Relaxed crystal structures

OF2 (Aea2), relaxed in HSEsol:
{"group": "Aea2", "cell": {"a": 6.354, "b": 6.631, "c": 5.778}, "sites": [["O", "4a", 0, 0, 0], ["F", "8b", 0.0957, 0.1342, 0.1467]]}

NOF (Pnma), relaxed in r2SCAN+rVV10:
{"group": "Pnma", "cell": {"a": 7.908, "b": 4.618, "c": 4.322}, "sites": [["N", "4c", 0.1822, 0.25, 0.2197], ["O", "4c", 0.0433, 0.25, 0.2381], ["F", "4c", 0.2359, 0.25, 0.8194]]}

(NOF2)(BF4) (P1), relaxed in r2SCAN+rVV10:
{"group": "P1", "cell": {"a": 4.693, "b": 4.698, "c": 4.655, "alpha": 97.11, "beta": 99.86, "gamma": 98.53}, "sites": [["B", "1a", 0, 0, 0], ["F", "1a", 0.2038, 0.2097, 0.2031], ["F", "1a", 0.0809, 0.7239, 0.0026], ["F", "1a", -0.0145, 0.0693, 0.7147], ["F", "1a", 0.7199, -0.0147, 0.0698], ["N", "1a", 0.5404, 0.5724, 0.5424], ["O", "1a", 0.4182, 0.7577, 0.5043], ["F", "1a", 0.7467, 0.4997, 0.4055], ["F", "1a", 0.5089, 0.3996, 0.7396]]}

SbNOF6 (P1), relaxed in r2SCAN+rVV10:
{"group": "P1", "cell": {"a": 4.994, "b": 5.007, "c": 4.963, "alpha": 102.39, "beta": 102.86, "gamma": 90.37}, "sites": [["Sb", "1a", 0, 0, 0], ["N", "1a", 0.5385, 0.5101, 0.3728], ["O", "1a", 0.47, 0.4863, 0.5564], ["F", "1a", 0.3312, 0.9085, 0.2259], ["F", "1a", 0.2047, 0.3095, 0.9679], ["F", "1a", 0.9207, 0.2191, 0.334], ["F", "1a", 0.6725, 0.0972, 0.7791], ["F", "1a", 0.8062, 0.6926, 0.0408], ["F", "1a", 0.0772, 0.786, 0.6658]]}

NH3OF4 (P1), relaxed in r2SCAN+rVV10:
{"group": "P1", "cell": {"a": 6.25, "b": 5.43, "c": 4.581, "alpha": 91.82, "beta": 109.75, "gamma": 134.11}, "sites": [["F", "1a", 0, 0, 0.1], ["F", "1a", 0.5468, 0.257, 0.3581], ["F", "1a", -0.016, 0.4158, 0.0775], ["F", "1a", 0.39, 0.4662, -0.1965], ["H", "1a", 0.3235, 0.1641, 0.2454], ["H", "1a", 0.0094, 0.251, 0.0926], ["H", "1a", 0.6426, 0.6666, -0.0724], ["N", "1a", 0.3701, 0.8561, 0.628], ["O", "1a", 0.2172, 0.8396, 0.7052]]}

(NO)(PF6) (R3), relaxed in r2SCAN+rVV10:
{"group": "R3", "cell": {"a": 5.093, "c": 13.958}, "sites": [["P", "3a", 0, 0, 0], ["N", "3a", 0, 0, 0.4477], ["O", "3a", 0, 0, 0.5244], ["F", "9b", 0.0374, 0.4787, 0.6015], ["F", "9b", 0.1451, 0.7737, 0.7352]]}

(NO)(PF6) (Cc), relaxed in r2SCAN+rVV10:
{"group": "Cc", "cell": {"a": 8.813, "b": 5.087, "c": 9.794, "beta": 110.49}, "sites": [["P", "4a", 0, 0.2264, 0], ["N", "4a", 0.2321, 0.249, 0.6775], ["O", "4a", 0.2593, 0.2482, 0.7929], ["F", "4a", 0.0243, 0.0593, 0.8697], ["F", "4a", 0.0372, 0.4941, 0.931], ["F", "4a", 0.1925, 0.197, 0.095], ["F", "4a", 0.3099, 0.2451, 0.4093], ["F", "4a", 0.4658, 0.4569, 0.073], ["F", "4a", 0.4783, 0.108, 0.6345]]}

(NO)(PF6) (P-1), relaxed in r2SCAN+rVV10:
{"group": "P-1", "cell": {"a": 9.489, "b": 4.825, "c": 4.738, "alpha": 104.33, "beta": 103.44, "gamma": 91}, "sites": [["P", "1a", 0, 0, 0], ["P", "1d", 0.5, 0, 0], ["N", "2i", 0.2698, 0.5168, 0.3874], ["O", "2i", 0.236, 0.4702, 0.5719], ["F", "2i", 0.1451, 0.9163, 0.2081], ["F", "2i", 0.094, 0.2648, 0.9569], ["F", "2i", 0.9661, 0.209, 0.2943], ["F", "2i", 0.6498, 0.9358, 0.2077], ["F", "2i", 0.5843, 0.2619, 0.9387], ["F", "2i", 0.4661, 0.218, 0.2957]]}

(NO)(PF6) (Pc), relaxed in r2SCAN+rVV10:
{"group": "Pc", "cell": {"a": 4.799, "b": 4.759, "c": 9.307, "beta": 102.61}, "sites": [["P", "2a", 0, 0.0178, 0], ["N", "2a", 0.4898, 0.4779, 0.1607], ["O", "2a", 0.4948, 0.3846, 0.2658], ["F", "2a", 0.2677, 0.1986, -0.0332], ["F", "2a", 0.739, 0.8443, 0.0366], ["F", "2a", 0.2106, 0.8986, 0.1498], ["F", "2a", 0.085, 0.7583, 0.9086], ["F", "2a", 0.9237, 0.2829, 0.0954], ["F", "2a", 0.7968, 0.1434, 0.8537]]}
